Relaxed crystal structures

Fe3B2 (Pnma), relaxed in PBE:
{"group": "Pnma", "cell": {"a": 5.447, "b": 2.842, "c": 11.436}, "sites": [["Fe", "4c", 0.0067, 0.25, 0.1017], ["Fe", "4c", 0.1821, 0.25, 0.7254], ["Fe", "4c", 0.3684, 0.25, 0.9321], ["B", "4c", 0.104, 0.25, 0.2982], ["B", "4c", 0.2439, 0.25, 0.5478]]}

Fe3Co2 (Pnma), relaxed in PBE:
{"group": "Pnma", "cell": {"a": 5.702, "b": 2.842, "c": 14.238}, "sites": [["Fe", "4c", 0.1275, 0.25, 0.4509], ["Fe", "4c", 0.1269, 0.25, 0.6502], ["Fe", "4c", 0.1255, 0.25, 0.8498], ["Co", "4c", 0.1259, 0.25, 0.0509], ["Co", "4c", 0.1247, 0.25, 0.2503]]}

Co4Pt (Pnma), relaxed in PBE:
{"group": "Pnma", "cell": {"a": 4.485, "b": 4.131, "c": 12.892}, "sites": [["Co", "4c", 0.3414, 0.25, 0.0006], ["Co", "4c", 0.3399, 0.25, 0.2003], ["Co", "4c", 0.3145, 0.25, 0.6035], ["Co", "4c", 0.3341, 0.25, 0.796], ["Pt", "4c", 0.3392, 0.25, 0.3998]]}

MnAu4 (Pnma), relaxed in PBE:
{"group": "Pnma", "cell": {"a": 5.019, "b": 4.796, "c": 14.441}, "sites": [["Au", "4c", 0.3347, 0.25, 0.0015], ["Au", "4c", 0.3377, 0.25, 0.2007], ["Au", "4c", 0.3417, 0.25, 0.5976], ["Au", "4c", 0.3283, 0.25, 0.8032], ["Mn", "4c", 0.3383, 0.25, 0.4014]]}

FeCo4 (Pnma), relaxed in PBE:
{"group": "Pnma", "cell": {"a": 4.34, "b": 4.084, "c": 12.467}, "sites": [["Co", "4c", 0.3378, 0.25, -0.001], ["Co", "4c", 0.3435, 0.25, 0.2002], ["Co", "4c", 0.3274, 0.25, 0.6016], ["Co", "4c", 0.3313, 0.25, 0.7989], ["Fe", "4c", 0.3433, 0.25, 0.4016]]}

Fe2Co3 (Pnma), relaxed in PBE:
{"group": "Pnma", "cell": {"a": 5.699, "b": 2.837, "c": 14.109}, "sites": [["Co", "4c", 0.1298, 0.25, 0.4528], ["Co", "4c", 0.1248, 0.25, 0.6505], ["Co", "4c", 0.1214, 0.25, 0.8492], ["Fe", "4c", 0.1278, 0.25, 0.0499], ["Fe", "4c", 0.1282, 0.25, 0.251]]}

Co4Pt (Pnma), relaxed in PBE:
{"group": "Pnma", "cell": {"a": 5.154, "b": 3.633, "c": 12.821}, "sites": [["Co", "4c", 0.1149, 0.25, 0.0465], ["Co", "4c", 0.1253, 0.25, 0.2505], ["Co", "4c", 0.1399, 0.25, 0.449], ["Co", "4c", 0.1262, 0.25, 0.8535], ["Pt", "4c", 0.1258, 0.25, 0.6488]]}

Fe3CoPt (Pnma), relaxed in PBE:
{"group": "Pnma", "cell": {"a": 6.397, "b": 2.762, "c": 14.348}, "sites": [["Fe", "4c", 0.1004, 0.25, 0.0562], ["Fe", "4c", 0.123, 0.25, 0.2376], ["Fe", "4c", 0.1554, 0.25, 0.4593], ["Co", "4c", 0.1468, 0.25, 0.8471], ["Pt", "4c", 0.0976, 0.25, 0.6459]]}
